Relaxed surfaces of Pt2Si (I4/mmm)

Miller indices refer to the conventional cell with roughly a = 3.9 Å, c = 6.0 Å. A slab's termination, or an adsorbate's site, needn't be the most stable one. Unless it was free, the lattice is the bulk crystal's, which may come from another functional.

A (101) slab with Si beyond the crystal's formula (8 Pt and 5 Si atoms), relaxed in r2SCAN:
13
Lattice="3.9452 0 0 -1.9726 3.5704 0 0 0 27.3737" pbc="T T F"
Si 0 0.187 7.255
Pt 1.973 1.413 7.868
Pt 0 0.242 9.646
Si 1.973 1.462 10.371
Pt 0 2.67 11.234
Pt 1.973 1.546 12.856
Si 0 2.781 13.687
Pt 0 0.447 14.518
Pt 0 2.892 16.139
Si 0 0.53 17.002
Pt 1.973 1.75 17.728
Pt 0 0.579 19.506
Si 1.973 1.805 20.118

A (101) slab with Si beyond the crystal's formula (18 Pt and 10 Si atoms), relaxed in r2SCAN:
28
Lattice="3.9452 0 0 0 7.1408 0 0 0 29.018" pbc="T T F"
Pt 1.973 3.993 7.435
Si 1.973 1.623 7.994
Si 0 5.207 7.977
Pt 1.973 6.491 8.662
Pt 0 2.721 8.797
Pt 1.973 1.593 10.435
Pt 0 5.2 10.415
Si 0 2.832 11.239
Si 1.973 6.392 11.179
Pt 1.973 4.031 12.039
Pt 0 0.482 12.054
Pt 0 2.948 13.702
Pt 1.973 6.483 13.659
Si 0 0.594 14.501
Si 1.973 4.18 14.517
Pt 1.973 1.825 15.316
Pt 0 5.432 15.359
Pt 0 0.743 16.979
Pt 1.973 4.292 16.964
Si 1.973 1.942 17.779
Si 0 5.523 17.839
Pt 0 3.18 18.583
Pt 1.973 6.715 18.603
Pt 1.973 2.053 20.221
Pt 0 5.423 20.356
Si 0 3.151 21.024
Si 1.973 6.708 21.041
Pt 0 0.781 21.583

A (101) slab (8 Pt and 4 Si atoms), relaxed in r2SCAN:
12
Lattice="3.9452 0 0 -1.9726 3.5704 0 0 0 25.7295" pbc="T T F"
Pt 0 0.527 7.374
Si 1.973 1.735 7.882
Pt 0 2.897 8.805
Pt 1.973 1.68 10.405
Si 0 2.878 11.221
Pt 0 0.506 12.051
Pt 0 2.877 13.679
Si 0 0.506 14.509
Pt 1.973 1.704 15.324
Pt 0 0.486 16.924
Si 1.973 1.648 17.847
Pt 0 2.856 18.355
